Relaxed surfaces of CoFeP (Pnma)

Miller indices refer to the conventional cell with roughly a = 5.8 Å, b = 3.5 Å, c = 6.6 Å. A slab's termination, or an adsorbate's site, needn't be the most stable one. Unless it was free, the lattice is the bulk crystal's, which may come from another functional.

A (210) slab (20 Co, 20 Fe and 20 P atoms, net moment 58.3 μB), relaxed in r2SCAN:
60
Lattice="6.4541 0 0 0 9.0244 0 0 0 24.2177" pbc="T T F"
P 0.881 3.632 6.889
P 2.346 8.144 6.889
Fe 1.077 1.263 7.349
Fe 2.15 5.775 7.349
Co 2.844 3.063 7.606
Co 0.383 7.575 7.606
Co 3.568 0.692 7.722
Co 6.113 5.205 7.722
Fe 5.419 2.655 8.081
Fe 4.262 7.167 8.081
P 5.607 0.248 8.155
P 4.074 4.76 8.155
P 2.465 1.655 9.305
P 0.762 6.168 9.305
Fe 1.077 3.711 9.398
Fe 2.15 8.223 9.398
Co 0.407 1.194 9.825
Co 2.82 5.706 9.825
Co 3.661 3.364 9.931
Co 6.02 7.876 9.931
Fe 4.279 0.791 10.281
Fe 5.402 5.303 10.281
P 5.634 2.866 10.538
P 4.048 7.378 10.538
P 2.462 4.314 11.5
P 0.765 8.827 11.5
Fe 2.18 1.879 11.698
Fe 1.047 6.392 11.698
Co 0.437 3.85 12.009
Co 2.79 8.362 12.009
Co 6.018 1.497 12.208
Co 3.664 6.009 12.208
Fe 4.274 3.467 12.52
Fe 5.407 7.98 12.52
P 3.992 1.032 12.717
P 5.689 5.545 12.717
P 0.821 2.48 13.68
P 2.407 6.993 13.68
Fe 1.052 0.044 13.937
Fe 2.175 4.556 13.937
Co 2.793 1.983 14.287
Co 0.434 6.495 14.287
Co 6.047 4.153 14.393
Co 3.634 8.665 14.393
Fe 5.377 1.636 14.82
Fe 4.304 6.148 14.82
P 3.989 3.691 14.912
P 5.692 8.204 14.912
P 2.38 0.586 16.063
Fe 1.035 2.692 16.136
P 0.847 5.099 16.063
Fe 2.192 7.204 16.136
Co 0.341 0.142 16.495
Co 2.886 4.654 16.495
Co 3.611 2.284 16.611
Co 6.071 6.796 16.611
Fe 5.377 4.084 16.868
Fe 4.304 8.596 16.868
P 5.573 1.715 17.328
P 4.108 6.227 17.328

A (112) slab (20 Co, 20 Fe and 20 P atoms, net moment 58.5 μB), relaxed in r2SCAN:
60
Lattice="6.7269 0 0 -3.1405 8.7775 0 0 0 24.016" pbc="T T F"
P 2.699 4.3 7.008
P 5.383 2.181 7.105
Co 4.004 6.043 7.05
Co 4.746 0.173 7.564
Fe 0.491 3.768 7.563
Co 0.473 1.169 7.685
Fe -0.948 8.001 7.745
Fe 2.916 1.981 7.757
P -0.704 5.709 7.925
P 3.451 7.894 7.882
Fe 1.617 6.234 7.958
Co 4.676 3.93 8.091
P 3.531 0.169 9.32
P 1.075 2.377 9.322
Co 2.457 4.133 9.258
Fe 5.428 1.822 9.557
Fe 4.191 6.127 9.595
Co -0.025 6.842 9.81
Co 2.278 7.935 9.812
Fe -2.001 8.692 9.908
Fe -0.082 4.269 9.961
P 4.319 3.625 10.263
Co 2.923 1.922 10.389
P 1.854 5.844 10.401
Co 0.649 2.098 11.427
P 5.981 0.41 11.491
P -1.368 6.965 11.517
Fe 0.518 8.566 11.783
Fe 2.394 4.034 11.933
Co 4.906 4.875 11.909
Co 0.473 5.918 12.107
Fe 2.986 6.76 12.083
Fe 4.861 2.227 12.233
P 2.54 1.606 12.525
P 0.021 3.829 12.499
Co -1.996 8.695 12.589
Co 5.597 0.094 13.627
P 3.526 4.949 13.615
P 1.06 7.168 13.753
Fe 0.653 2.101 14.108
Fe -1.266 6.525 14.055
Co 3.102 2.858 14.204
Co -1.322 3.951 14.206
Fe 1.189 4.666 14.421
Fe 3.092 0.194 14.459
P 4.989 1.846 14.696
P -2.422 8.416 14.694
Co 2.922 6.661 14.758
Co 0.704 6.863 15.925
P 1.929 2.9 16.134
Fe 3.763 4.559 16.058
P -0.644 5.084 16.091
Fe 5.604 0.035 16.259
Co 1.32 0.847 16.331
Fe -0.399 2.792 16.271
Co 3.774 1.843 16.452
Fe -1.838 7.025 16.453
P -0.004 8.613 16.911
Co 1.375 4.751 16.966
P 2.681 6.493 17.008

A (101) slab (12 Co, 12 Fe and 12 P atoms, net moment 32.1 μB), relaxed in r2SCAN:
36
Lattice="3.4732 0 0 0 8.6513 0 0 0 25.9525" pbc="T T F"
P 2.605 8.403 7.03
Fe 0.868 1.574 7.374
Fe 2.605 6.111 7.552
Co 0.868 4.255 7.786
P 2.605 2.966 8.005
Co 0.868 7.849 8.337
Co 2.605 0.888 8.997
P 0.868 5.883 9.253
Co 2.605 4.56 9.567
Fe 0.868 2.608 9.969
P 0.868 0.352 10.235
Fe 2.605 7.196 10.261
P 2.605 3.506 11.423
Fe 0.868 5.341 11.399
Fe 2.605 1.278 11.664
Co 0.868 7.946 12.092
P 2.605 6.661 12.476
Co 0.868 2.989 12.663
Co 2.605 4.683 13.29
P 0.868 1.012 13.476
Co 2.605 8.378 13.861
Fe 0.868 6.394 14.288
P 0.868 4.167 14.529
Fe 2.605 2.331 14.554
Fe 0.868 0.476 15.692
P 2.605 7.32 15.718
Fe 2.605 5.064 15.983
Co 0.868 3.112 16.386
P 2.605 1.789 16.7
Co 0.868 6.785 16.956
Co 2.605 8.474 17.615
P 0.868 4.707 17.948
Co 2.605 3.418 18.167
Fe 0.868 1.562 18.401
Fe 2.605 6.099 18.578
P 0.868 7.921 18.922

A (001) slab (8 Co, 8 Fe and 8 P atoms, net moment 21.7 μB), relaxed in r2SCAN:
24
Lattice="3.4732 0 0 0 5.7609 0 0 0 25.8969" pbc="T T F"
Fe 2.605 0.102 7.128
P 0.868 4.226 7.177
Co 0.868 2.018 7.722
Co 2.605 3.716 8.508
P 2.605 1.595 8.912
Fe 0.868 5.569 9.159
Fe 0.868 2.707 10.284
P 2.605 4.377 10.547
Co 2.605 0.808 10.901
Co 0.868 4.97 11.758
P 0.868 1.389 12.119
Fe 2.605 3.09 12.379
Fe 2.605 0.209 13.518
P 0.868 4.27 13.778
Co 0.868 2.09 14.139
Co 2.605 3.688 14.996
P 2.605 1.497 15.35
Fe 0.868 5.587 15.613
Fe 0.868 2.689 16.738
P 2.605 4.475 16.985
Co 2.605 0.835 17.389
Co 0.868 4.899 18.175
P 0.868 1.346 18.72
Fe 2.605 2.982 18.769
